Relaxed structures from a DFT study of these cases:
- Ge in place of one Si atom in the top plane of the Si-terminated CoSi2(111) surface
- Ge in place of one Si atom 1.5 Å below the Si-terminated CoSi2(111) surface
- Ge in place of one Si atom 4.5 Å below the Si-terminated CoSi2(111) surface
- Ge in place of one Si atom 6.1 Å below the Si-terminated CoSi2(111) surface

They can include metastable forms, forms that only their symmetry keeps from distorting, and reference structures, such as a clean host or a free molecule. Many lattices were held, and may come from another functional. Learned potentials proposed many of the starting structures, and made any amorphous part.

A slab (16 Co, 1 Ge and 31 Si atoms), relaxed in rev-vdW-DF2 with the first 12 atoms held:
48
Lattice="7.5604 0 0 -3.7802 6.5475 0 0 0 24.3" pbc="T T F"
Si 0 2.183 5.5
Si 3.78 2.183 5.5
Si -1.89 5.456 5.5
Si 1.89 5.456 5.5
Co 1.89 1.091 6.272
Co 5.67 1.091 6.272
Co 0 4.365 6.272
Co 3.78 4.365 6.272
Si 0 0 7.043
Si 3.78 0 7.043
Si -1.89 3.274 7.043
Si 1.89 3.274 7.043
Si 1.891 1.091 8.566
Si 5.67 1.091 8.566
Si 0 4.366 8.566
Si 3.78 4.365 8.565
Co 0 0 9.364
Co 3.78 0 9.359
Co -1.89 3.274 9.364
Co 1.89 3.274 9.364
Si 0 2.183 10.12
Si 3.78 2.182 10.122
Si -1.889 5.457 10.121
Si 1.889 5.457 10.122
Si 0.001 0.001 11.677
Si 3.781 0 11.669
Si -1.889 3.273 11.677
Si 1.889 3.273 11.677
Co 0 2.182 12.437
Co 3.781 2.181 12.434
Co -1.889 5.457 12.434
Co 1.89 5.457 12.434
Si 1.891 1.091 13.23
Si 5.67 1.091 13.23
Si 0 4.365 13.23
Si 3.78 4.365 13.227
Si 3.78 2.18 14.748
Si -1.888 5.459 14.748
Si 1.887 5.459 14.749
Si -0.001 2.184 14.751
Co 1.877 1.099 15.533
Co 5.682 1.099 15.534
Co -0.001 4.351 15.534
Co 3.78 4.366 15.529
Si 1.898 3.279 16.205
Si 5.662 3.279 16.205
Si 3.78 6.539 16.205
Ge 3.78 0.001 16.447

A slab (16 Co, 1 Ge and 31 Si atoms), relaxed in rev-vdW-DF2 with the first 12 atoms held:
48
Lattice="7.5604 0 0 -3.7802 6.5475 0 0 0 24.3" pbc="T T F"
Si 0 2.183 5.5
Si 3.78 2.183 5.5
Si -1.89 5.456 5.5
Si 1.89 5.456 5.5
Co 1.89 1.091 6.272
Co 5.67 1.091 6.272
Co 0 4.365 6.272
Co 3.78 4.365 6.272
Si 0 0 7.043
Si 3.78 0 7.043
Si -1.89 3.274 7.043
Si 1.89 3.274 7.043
Si 1.89 1.092 8.565
Si 5.67 1.091 8.565
Si 0.001 4.364 8.565
Si 3.78 4.364 8.565
Co 3.782 0.001 9.361
Co 7.559 0.001 9.361
Co 1.89 3.274 9.366
Co 5.671 3.272 9.361
Si -0.001 2.182 10.124
Si 3.782 2.181 10.124
Si -1.89 5.456 10.106
Si 1.891 5.458 10.124
Si 3.785 0.002 11.675
Si 7.558 0.002 11.675
Si 1.891 3.273 11.674
Si 5.671 3.269 11.675
Co -0.001 2.181 12.44
Co 3.783 2.181 12.44
Co -1.889 5.456 12.397
Co 1.891 5.458 12.44
Si 1.891 1.111 13.226
Si 5.671 1.091 13.231
Si 0.019 4.354 13.227
Si 3.764 4.354 13.226
Si 0.001 2.181 14.764
Si 3.783 2.181 14.764
Ge -1.889 5.455 14.759
Si 1.892 5.456 14.764
Co 5.672 1.09 15.531
Co 1.892 1.115 15.563
Co 0.023 4.352 15.563
Co 3.76 4.351 15.563
Si 3.807 0.014 16.264
Si 7.537 0.013 16.264
Si 5.672 3.244 16.264
Si 1.891 3.273 16.252

A slab (16 Co, 1 Ge and 31 Si atoms), relaxed in rev-vdW-DF2 with the first 12 atoms held:
48
Lattice="7.5604 0 0 -3.7802 6.5475 0 0 0 24.3" pbc="T T F"
Si 0 2.183 5.5
Si 3.78 2.183 5.5
Si -1.89 5.456 5.5
Si 1.89 5.456 5.5
Co 1.89 1.091 6.272
Co 5.67 1.091 6.272
Co 0 4.365 6.272
Co 3.78 4.365 6.272
Si 0 0 7.043
Si 3.78 0 7.043
Si -1.89 3.274 7.043
Si 1.89 3.274 7.043
Si 1.893 1.093 8.566
Si 5.668 1.093 8.565
Si 0 4.365 8.564
Si 3.78 4.362 8.566
Co 0 0 9.341
Co 3.78 0.003 9.368
Co 1.893 3.272 9.368
Co 5.668 3.272 9.367
Si 0 2.204 10.118
Si 3.78 2.182 10.129
Si -1.872 5.446 10.118
Si 1.872 5.446 10.118
Ge 0 0 11.69
Si 3.781 0 11.685
Si -1.89 3.273 11.685
Si 1.89 3.273 11.685
Co 3.781 2.182 12.44
Co 0 2.213 12.464
Co -1.863 5.441 12.464
Co 1.864 5.441 12.464
Si 1.91 1.103 13.26
Si 5.651 1.103 13.26
Si 3.78 4.342 13.261
Si 0 4.365 13.264
Si 0 2.186 14.782
Si 3.78 2.182 14.778
Si -1.888 5.455 14.782
Si 1.887 5.455 14.782
Co 1.89 1.091 15.553
Co 5.67 1.091 15.553
Co -0.001 4.365 15.568
Co 3.78 4.364 15.553
Si 0 0 16.24
Si 3.779 0.002 16.246
Si 1.891 3.273 16.246
Si 5.668 3.273 16.246

A slab (16 Co, 1 Ge and 31 Si atoms), relaxed in rev-vdW-DF2 with the first 12 atoms held:
48
Lattice="7.5604 0 0 -3.7802 6.5475 0 0 0 24.3" pbc="T T F"
Si 0 2.183 5.5
Si 3.78 2.183 5.5
Si -1.89 5.456 5.5
Si 1.89 5.456 5.5
Co 1.89 1.091 6.272
Co 5.67 1.091 6.272
Co 0 4.365 6.272
Co 3.78 4.365 6.272
Si 0 0 7.043
Si 3.78 0 7.043
Si -1.89 3.274 7.043
Si 1.89 3.274 7.043
Si 1.89 1.091 8.559
Si 5.67 1.114 8.557
Si -0.02 4.353 8.557
Si 3.8 4.353 8.557
Co 0.026 0.015 9.363
Co 3.755 0.015 9.363
Co 1.89 3.244 9.363
Co -1.89 3.274 9.385
Si 0 2.182 10.141
Si 3.78 2.182 10.142
Si -1.89 5.456 10.141
Ge 1.89 5.456 10.137
Si 0.018 0.01 11.711
Si 3.763 0.009 11.711
Si -1.89 3.273 11.698
Si 1.89 3.252 11.711
Co -0.003 2.184 12.458
Co 3.783 2.183 12.458
Co -1.89 5.452 12.457
Co 1.89 5.455 12.489
Si 1.89 1.09 13.252
Si 5.671 1.093 13.253
Si -0.003 4.363 13.253
Si 3.783 4.363 13.253
Si -0.001 2.182 14.78
Si 3.782 2.182 14.78
Si -1.89 5.453 14.78
Si 1.891 5.455 14.79
Co 1.89 1.089 15.549
Co 5.671 1.09 15.554
Co 0 4.363 15.554
Co 3.781 4.363 15.554
Si 1.89 3.27 16.239
Si 5.671 3.272 16.242
Si -3.778 6.546 16.239
Si -0.001 6.546 16.239
